Relaxed structures: ZrSeS on MoSSe

In the stack, the two sheets are strained by up to about 3% to share a cell.

The stack (Mo4S7Se7Zr3), relaxed in r2SCAN+rVV10:
21
Lattice="6.4751 0 0 -3.2375 5.6076 0 0 0 23.6704" pbc="T T F"
S 0 1.869 6.999
S 3.238 1.869 6.999
S -1.619 4.673 6.999
S 1.619 4.673 6.999
Mo 0 0 8.522
Mo 3.237 0 8.522
Mo -1.619 2.804 8.522
Mo 1.619 2.804 8.522
Se 0.001 1.869 10.215
Se 3.238 1.869 10.218
Se -1.619 4.672 10.218
Se 1.618 4.674 10.217
S 2.469 0.17 13.663
S -0.77 2.039 13.665
S 2.469 3.908 13.664
Zr 0.31 0.17 15.051
Zr 3.548 2.039 15.051
Zr 0.31 3.908 15.051
Se 4.627 0.17 16.67
Se 1.389 2.039 16.67
Se -1.848 3.908 16.67
